Relaxed structures: amorphous Ga70Ge30 oxide

A learned potential made each cell by melting and quenching, and DFT then relaxed it at 0 K.

A cell of the glass, with its volume free (Ga26Ge11O61), relaxed in r2SCAN+rVV10:
98
Lattice="10.851 0 0 0 10.851 0 0 0 10.851" pbc="T T T"
O 4.283 5.002 0.046
O 3.166 7.573 0.021
Ge 7.106 8.101 0.098
O 0.926 6.117 0.21
Ga 8.665 2.173 0.283
O 10.183 9.003 0.29
Ga 0.331 10.741 0.324
O 7.429 4.874 0.426
O 1.327 1.561 0.546
O 4.789 10.168 0.52
O 5.842 7.244 0.87
O 9.894 3.511 0.956
Ga 2.687 5.996 1.038
Ga 3.434 9.113 1
Ga 3.895 3.007 1.094
O 2.315 4.09 1.198
Ga 5.691 5.453 1.189
O 7.577 9.27 1.34
Ga 0.802 3.108 1.363
O 1.662 9.64 1.386
O 7.58 1.716 1.644
Ga 8.832 4.846 1.636
O 9.401 6.586 1.715
O 5.556 3.632 1.828
O 10.161 0.253 1.938
Ga 9.392 9.413 2.014
O 3.561 1.721 2.329
O 4.172 5.742 2.424
Ge 6.835 2.834 2.732
O 2.166 7.101 2.711
O 10.736 8.367 3.018
O 3.527 9.344 2.963
O 0.673 2.652 3.136
O 0.315 5.178 3.131
Ge 1.707 8.884 3.102
Ga 6.738 9.269 3.093
Ga 4.08 0.273 3.175
O 8.013 4.168 3.168
Ge 10.273 6.671 3.315
Ga 10.788 1.012 3.459
O 6.341 7.566 3.565
O 5.865 10.801 3.593
O 8.459 9.589 3.686
Ge 3.252 6.173 3.852
O 1.13 10.559 4.074
O 6.327 2.46 4.317
Ge 0.971 3.92 4.414
O 2.489 4.796 4.637
O 9.082 6.548 4.569
O 9.426 1.237 4.664
O 1.651 8.254 4.894
Ga 8.437 4.87 4.958
O 4.051 0.74 5.099
Ge 5.919 7.001 5.142
O 4.152 6.87 5.17
Ge 5.876 1.057 5.295
O 10.278 4.104 5.298
Ga 8.665 10.451 5.307
O 6.525 5.322 5.415
O 1.359 2.513 5.551
Ge 0.759 9.577 5.575
Ga 9.683 2.5 6.026
O 7.102 0.097 6.074
Ga 2.65 1.428 6.099
O 10.011 9.521 6.157
O 8.143 3.569 6.319
O 6.469 8.018 6.439
O 5.541 2.279 6.669
O 1.833 10.555 6.658
Ga 6.489 4.088 6.926
O 10.146 1.402 7.332
O 3.129 1.667 7.888
O 7.148 5.604 8.147
Ga 6.372 7.326 8.104
O 1.456 8.259 8.309
Ge 2.081 9.878 8.289
Ge 4.815 2.08 8.405
O 5.277 3.826 8.401
O 4.635 6.746 8.432
O 3.752 9.454 8.652
O 2.423 5.559 8.759
Ga 10.012 2.164 8.909
O 5.883 0.856 8.984
Ga 2.985 7.448 8.999
Ga 4.187 5.079 9.108
O 0.783 3.161 9.236
O 10.025 5.708 9.303
O 6.464 8.761 9.388
O 1.39 0.094 9.46
O 8.507 3.171 9.475
Ga 0.841 5.004 9.521
Ga 8.262 5.102 9.539
Ga 5.209 10.163 9.613
Ga 2.098 1.869 9.695
O 3.835 2.389 10.125
O 8.347 7.17 10.172
O 9.726 0.936 10.277
Ga 10.197 7.171 10.747

A cell of the glass, with its volume free (Ga26Ge11O61), relaxed in r2SCAN+rVV10:
98
Lattice="10.6757 0 0 0 10.6757 0 0 0 10.6757" pbc="T T T"
Ge 5.182 10.355 0.127
O 3.728 0.639 0.239
Ga 8.242 4.249 0.25
O 9.521 10.546 0.534
Ga 1.124 3.564 0.621
O 6.415 4.789 0.616
O 9.027 6.009 0.577
O 0.364 1.922 0.919
Ge 1.216 8.764 0.909
O 3.829 5.126 1.024
O 2.793 7.774 1.079
O 8.354 2.783 1.454
Ge 2.325 6.055 1.478
Ge 9.533 1.25 1.623
O 2.642 2.692 1.622
O 5.01 9.629 1.746
O 1.974 9.999 1.838
O 0.226 7.682 1.894
Ga 1.765 1.09 2.041
O 1.073 4.864 2.1
Ga 5.415 5.29 2.055
Ga 9.194 7.085 2.083
O 5.628 7.113 2.325
O 5.255 1.845 2.439
Ga 3.973 8.126 2.542
O 8.145 0.654 2.623
O 8.033 8.481 2.606
Ga 7.04 2.125 2.734
O 0.074 0.859 3.008
Ga 3.769 2.891 3.109
Ga 4.643 0.14 3.237
O 8.081 5.974 3.196
O 3.062 6.496 3.189
O 4.994 4.309 3.529
Ge 6.933 7.252 3.571
O 3.027 1.133 3.722
Ga 0.862 4.456 3.933
Ga 7.874 9.928 3.858
O 9.995 3.462 3.99
O 4.189 9.126 4.101
O 6.244 0.173 4.247
O 2.588 3.857 4.328
O 7.341 2.647 4.535
Ge 0.016 0.091 4.579
Ga 3.811 5.41 4.592
O 0.951 9.314 4.668
O 5.549 6.543 4.887
O 7.069 8.455 4.889
O 0.451 5.823 5.075
O 9.042 10.605 5.136
Ge 8.733 3.581 5.156
Ga 5.28 8.609 5.541
O 0.741 1.321 5.671
Ga 6.272 1.263 5.714
Ga 2.716 1.547 5.704
O 4.585 2.036 5.654
O 8.235 5.051 5.939
O 3.028 6.004 6.208
Ga 6.627 5.708 6.294
Ga 1.529 9.244 6.408
Ge 1.279 6.082 6.561
O 2.81 10.552 6.592
O 9.226 2.69 6.676
O 5.985 10.077 6.804
O 5.159 4.807 6.921
O 4.024 8.354 6.932
O 2.746 3.047 6.981
O 6.589 2.327 7.207
Ga 10.285 1.042 7.301
O 1.138 7.669 7.276
Ga 4.724 2.986 7.39
O 6.347 7.168 7.425
O 10.666 9.909 7.398
Ga 4.344 6.581 7.546
Ga 4.255 10.179 7.742
O 0.842 4.923 7.835
Ge 8.06 2.697 8.078
Ge 1.517 3.342 8.197
Ga 6.698 8.805 8.153
O 4.232 1.25 8.322
O 0.593 1.949 8.493
O 8.71 1.132 8.561
Ga 10.284 8.533 8.606
O 9.771 6.783 8.761
O 8.318 9.1 8.933
O 7.812 4.015 9.119
O 4.924 3.39 9.303
O 4.223 6.441 9.306
O 5.199 9.338 9.302
O 2.313 3.385 9.799
Ga 3.722 2.111 9.896
O 0.821 8.952 9.933
Ge 10.417 5.84 10.041
Ga 8.246 10.645 9.958
Ga 4.909 5.012 10.082
O 10.242 4.081 10.253
O 1.422 5.98 10.545
O 6.665 0.571 10.649

A cell of the glass, with its volume free (Ga26Ge11O61), relaxed in r2SCAN+rVV10:
98
Lattice="10.5119 0 0 0 10.5119 0 0 0 10.5119" pbc="T T T"
Ge 9.221 8.115 0.092
Ga 6.224 5.345 0.159
O 4.942 3.931 0.498
O 5.619 7.015 0.606
O 6.371 0.942 0.665
O 1.034 0.534 0.809
O 2.063 3.281 0.803
Ga 1.994 6.192 0.878
Ge 1.608 9.319 0.87
Ga 9.772 0.956 1.149
O 7.58 4.5 1.103
Ge 6.658 8.265 1.124
O 3.952 1.691 1.368
O 10.4 8.745 1.35
Ga 0.345 3.884 1.482
Ge 3.632 3.519 1.705
O 0.404 5.745 1.72
O 8.25 7.774 1.74
O 3.294 5.415 1.951
O 9.828 2.529 2.12
Ga 5.316 0.679 2.308
O 5.933 9.325 2.285
O 2.42 8.958 2.405
O 9.087 0.195 2.738
Ge 7.558 4.701 2.847
Ga 9.09 8.869 3.116
O 5.99 5.269 3.305
O 5.946 1.968 3.419
O 3.386 3.255 3.414
O 8.696 5.906 3.446
O 1.029 4.04 3.516
Ga 2.85 5.088 3.741
Ga 0.02 5.671 3.742
O 1.702 0.755 3.814
Ga 9.165 1.87 3.775
O 7.975 3.343 3.937
Ge 2.757 9.916 3.864
O 4.47 10.287 3.882
Ga 5.82 8.838 4.221
O 1.69 6.409 4.297
O 7.643 8.489 4.306
Ga 1.663 2.47 4.442
O 10.112 7.968 4.433
O 4.807 7.361 4.745
Ge 6.583 2.352 4.985
Ga 5.712 5.661 5.075
O 7.99 1.174 5.22
O 10.36 2.285 5.178
O 3.956 4.964 5.222
Ga 8.499 7.029 5.286
O 2.581 8.876 5.32
Ga 1.139 7.705 5.472
O 9.921 5.619 5.596
O 6.342 3.884 5.917
O 2.563 2.898 6.017
O 7.01 6.34 6.221
O 5.678 9.198 6.151
O 5.659 1.531 6.387
Ga 4.058 8.053 6.357
Ga 9.388 1.087 6.549
O 10.39 10.081 6.555
Ga 10.001 4.117 6.661
Ge 2.979 4.636 6.677
Ge 6.317 0.044 7.023
O 3.155 6.412 7.051
O 8.709 7.799 7.146
O 3.244 0.229 7.291
O 1.242 4.597 7.371
O 0.944 7.735 7.372
Ga 3.189 2.029 7.584
O 9.724 2.489 7.649
O 7.934 0.22 7.741
Ge 10.038 8.816 7.677
O 4.104 3.797 7.816
Ga 6.022 3.936 7.753
O 8.668 4.627 7.925
Ga 7.903 6.305 8.082
O 3.755 8.385 8.256
Ga 2.333 7.136 8.614
O 5.734 10.158 8.697
O 6.286 5.494 8.8
Ge 3.918 10.113 8.778
O 1.802 2.233 8.883
O 6.83 2.77 9.012
Ga 8.802 3.098 9.187
Ga 1.285 3.973 9.17
O 4.163 1.553 9.273
O 10.099 9.159 9.38
O 2.216 5.525 9.65
Ga 7.399 0.315 9.655
O 8.738 6.682 9.766
O 8.871 1.352 10.12
O 10.246 3.829 10.168
Ga 5.496 2.286 10.314
O 7.614 9.111 10.344
O 3.009 10.103 10.321
Ga 2.503 1.496 10.497
O 1.913 7.801 10.459

A cell of the glass, with its volume free (Ga26Ge11O61), relaxed in r2SCAN+rVV10:
98
Lattice="10.6325 0 0 0 10.6325 0 0 0 10.6325" pbc="T T T"
Ga 7.805 9.813 0.116
O 7.234 6.976 0.203
O 1.767 8.81 0.307
Ge 5.104 2.208 0.354
Ga 2.027 2.554 0.383
O 6.612 3.13 0.418
O 9.005 4.449 0.48
Ga 3.816 5.333 0.547
O 4.398 7.551 0.561
O 3.739 3.332 0.716
O 9.463 2.004 0.793
O 2.37 0.771 0.978
O 10.062 7.117 0.984
O 6.439 9.409 1.334
Ge 2.899 8.003 1.361
O 1.078 3.631 1.517
Ge 9.996 3.484 1.625
Ga 6.049 7.534 1.594
O 9.139 9.58 1.732
O 4.939 1.177 1.782
O 2.476 6.326 1.803
O 5.202 5.58 1.989
O 7.508 1.148 2.527
Ga 9.344 7.855 2.467
Ga 3.272 0.575 2.599
O 2.847 9.179 2.668
Ga 6.018 10.553 2.796
O 7.663 7.162 2.917
O 9.256 3.492 3.21
Ga 8.748 10.583 3.19
O 5.304 8.152 3.401
Ga 7.669 2.685 3.495
Ga 2.086 5.702 3.466
Ge 5.146 4.968 3.612
O 2.389 1.776 3.692
O 3.445 4.353 3.928
O 10.419 8.166 3.915
O 6.124 3.571 3.964
O 0.501 5.175 3.976
O 4.515 10.603 3.955
O 7.316 9.724 4.072
Ge 6.867 8.016 4.281
Ga 3.731 8.919 4.35
O 2.822 7.048 4.531
O 9.906 0.245 4.62
O 5.478 6.127 4.845
Ge 3.04 2.805 4.894
Ge 0.163 9.356 5.108
O 7.55 1.826 5.172
O 1.875 9.586 5.4
Ga 0.14 4.301 5.471
O 4.486 2.433 5.852
O 7.406 7.609 5.865
Ga 6.305 2.937 5.982
O 1.677 3.226 5.992
Ga 9.198 1.446 6.071
O 9.442 3.269 6.116
Ge 3.204 6.891 6.244
O 4.097 8.463 6.261
Ga 6.346 6.243 6.48
O 7.008 4.544 6.622
O 10.11 8.808 6.684
O 3.805 5.392 6.825
O 10.153 5.496 6.804
O 0.123 1.031 7.08
O 2.912 0.709 7.197
O 1.857 7.461 7.22
O 8.371 0.28 7.335
Ga 2.415 9.46 7.288
O 5.446 10.618 7.312
Ga 0.025 7.126 7.4
Ga 8.696 4.383 7.546
Ga 1.616 2.02 7.632
Ge 4.418 1.563 7.768
O 6.187 2.214 7.794
O 5.638 7.117 7.988
O 3.319 2.994 8.129
Ga 9.997 10.246 8.11
Ga 5.185 8.932 8.209
Ge 6.911 0.491 8.299
Ga 3.544 4.768 8.552
O 8.799 2.964 8.72
O 1.071 9.683 8.671
O 8.046 5.679 8.764
O 3.519 9.325 8.879
O 6.751 9.455 9.108
O 10.329 6.985 9.169
Ga 6.386 6.174 9.413
O 1.487 1.661 9.48
O 4.592 1.186 9.621
O 5.053 4.997 9.692
O 9.41 9.569 9.776
O 2.452 5.3 9.886
Ga 2.333 10.486 9.936
O 7.518 0.963 9.967
Ge 8.205 2.655 10.325
Ga 9.011 6.151 10.346
Ga 0.113 8.371 10.299

A cell of the glass, with its volume free (Ga26Ge12O63), relaxed in r2SCAN+rVV10:
101
Lattice="10.653 0 0 0 10.653 0 0 0 10.653" pbc="T T T"
O 9.607 9.546 -0.001
Ga 0.301 3.771 0.09
Ge 3.546 0.298 0.314
O 6.644 3.31 0.259
O 4.077 4.21 0.354
Ge 9.874 0.619 0.64
O 8.123 1.008 0.855
O 1.689 4.538 0.892
O 10.135 2.404 1.032
Ga 4.399 7.948 1.024
O 3.209 9.404 0.979
Ga 8.291 3.004 1.091
Ge 9.731 8.194 1.165
O 8.56 6.806 1.314
Ga 6.626 10.636 1.306
Ga 5.722 4.52 1.369
O 6.035 8.871 1.398
O 5.76 6.361 1.552
O 3.601 1.456 1.834
Ga 3.104 3.38 1.801
O 3.004 6.799 1.765
O 0.315 0.117 1.966
Ga 7.057 7.546 2.167
O 0.361 7.966 2.318
O 7.654 4.129 2.412
O 8.548 9.065 2.375
O 6.225 0.909 2.807
O 4.768 3.751 2.766
Ge 1.738 7.128 2.923
Ge 4.565 0.986 3.274
O 2.098 3.241 3.349
Ge 0.224 0.677 3.63
O 3.954 10.055 3.582
O 9.85 2.081 3.779
Ga 7.863 5.178 3.82
O 1.13 5.785 3.851
O 7.708 7.062 3.891
Ga 8.796 8.702 4.204
O 2.147 8.232 4.344
O 5.046 7.772 4.429
O 1.667 0.849 4.591
Ga 4.981 3.855 4.591
Ge 2.001 4.433 4.584
O 10.266 9.882 4.588
O 4.438 1.956 4.715
O 6.293 5.163 4.744
Ge 3.796 8.879 4.82
O 9.053 4.67 5.238
O 10.017 7.469 5.227
O 3.554 4.929 5.274
O 7.512 9.406 5.331
Ga 9.214 2.689 5.37
Ga 6.138 6.837 5.547
O 7.664 1.747 5.553
Ga 0.738 8.722 5.638
O 1.133 3.887 6.024
Ge 9.339 6.174 6.227
Ge 7.524 0.2 6.305
Ga 1.344 1.431 6.283
O 5.409 3.462 6.436
O 3.512 9.536 6.399
Ga 4.73 1.761 6.587
O 7.76 6.901 6.638
O 10.237 1.925 6.737
O 5.83 0.282 6.902
O 4.997 6.667 7.058
O 1.614 7.786 7.095
O 0.964 10.283 7.076
O 2.913 1.677 7.177
Ga 4.518 4.868 7.233
O 10.348 5.788 7.615
Ga 1.301 4.636 7.763
Ge 2.415 9.34 7.84
O 8.379 10.284 7.788
Ga 7.883 8.326 8.027
O 9.776 8.26 7.996
O 3.08 4.178 8.217
O 7.966 2.797 8.261
Ga 9.67 2.398 8.464
O 6.13 8.746 8.513
O 5.058 1.999 8.629
Ga 10.258 9.985 8.587
Ge 0.558 7.339 8.734
Ga 5.391 10.436 8.698
O 5.68 4.916 8.77
Ga 3.25 2.456 8.883
O 0.553 3.372 8.926
Ga 5.653 6.833 8.889
O 3.572 10.127 8.925
Ga 6.415 3.266 9.071
O 1.727 6.029 9.092
O 7.533 6.914 9.298
O 1.256 8.972 9.262
O 10.261 0.938 9.504
O 4.175 7.05 10.027
O 2.507 1.566 10.271
Ga 8.731 6.032 10.285
O 10.328 7.04 10.325
O 9.175 4.322 10.514
O 5.36 0.311 10.555
Ga 2.949 5.652 10.552

A cell of the glass, with its volume free (Ga26Ge11O61), relaxed in r2SCAN+rVV10:
98
Lattice="10.6746 0 0 0 10.6746 0 0 0 10.6746" pbc="T T T"
O 3.319 8.909 0.008
O 7.626 3.703 0.248
O 10.306 2.899 0.307
O 0.909 10.103 0.831
Ga 1.156 6.115 0.853
O 5.449 8.509 0.921
Ga 7.511 5.645 0.977
O 3.001 6.196 1.373
O 4.292 0.417 1.458
Ge 3.178 1.776 1.539
O 5.825 5.377 1.496
Ga 3.809 7.815 1.547
O 9.224 5.058 1.71
O 3.734 3.359 1.997
O 1.231 4.478 2.007
Ga 10.319 3.552 2.07
O 7.96 7.312 2.096
O 0.349 7.148 2.284
Ge 6.642 8.473 2.265
Ga 5.528 3.806 2.372
Ga 1.565 10.16 2.493
O 7.087 10.033 2.675
O 6.603 2.474 2.824
Ga 2.856 4.942 2.811
O 2.662 8.591 2.804
O 2.161 1.231 2.923
Ga 9.428 6.435 3.05
O 10.074 2.18 3.136
O 5.385 7.674 3.304
Ga 6.68 0.872 3.582
O 4.533 4.913 3.757
Ge 1.293 7.725 3.835
O 0.599 9.477 3.896
O 7.217 5.429 3.957
O 9.685 4.841 4.22
O 1.964 6.018 4.176
Ge 5.647 6.187 4.214
O 8.381 0.671 4.491
O 4.14 2.317 4.594
O 10.291 7.183 4.732
Ge 9.731 1.743 4.757
Ga 2.318 1.897 4.857
Ga 0.595 5.135 5.21
O 5.975 0.295 5.27
O 0.586 1.136 5.343
Ge 8.12 4.487 5.263
O 1.778 3.641 5.48
O 2.08 8.203 5.512
O 6.771 3.303 5.663
Ga 1.219 9.962 5.658
O 2.809 0.28 5.799
O 5.219 6.723 5.85
Ge 5.091 2.919 5.909
O 9.284 3.118 5.869
O 7.769 8.638 5.889
Ga 7.678 10.548 6.059
Ga 9.446 7.86 6.274
O 8.123 5.814 6.381
Ga 3.479 7.545 6.434
Ga 4.519 0.085 6.492
O 4.323 4.317 6.65
O 10.474 9.387 6.664
O 4.566 8.962 6.889
O 8.969 0.783 7.007
O 0.965 5.563 7.034
Ga 2.496 4.447 7.143
Ga 6.33 8.356 7.071
O 4.774 1.784 7.276
Ga 9.143 2.509 7.729
Ga 5.179 5.674 7.693
O 6.7 10.127 7.745
O 3.388 6.292 7.804
O 9.539 7.165 7.991
Ga 10.332 10.584 8.18
Ga 8.037 5.878 8.278
O 6.412 7.003 8.257
O 9.14 4.208 8.421
O 0.039 1.799 8.471
O 2.449 3.225 8.538
O 6.429 4.512 8.459
Ga 0.398 6.42 8.644
O 1.37 9.988 8.672
O 7.523 1.918 8.826
Ga 3.79 1.971 9.025
O 4.111 0.157 9.146
Ge 7.509 0.12 9.184
O 9.064 10.125 9.451
Ge 6.567 3.213 9.647
Ga 1.017 2.714 9.749
O 0.547 5.107 9.989
O 8.425 6.079 10.116
O 1.103 7.509 10.07
O 5.005 2.749 10.176
Ge 1.612 9.226 10.182
Ga 9.371 4.38 10.273
O 2.409 1.838 10.646
O 6.482 10.583 10.554
Ge 4.752 10.166 10.652
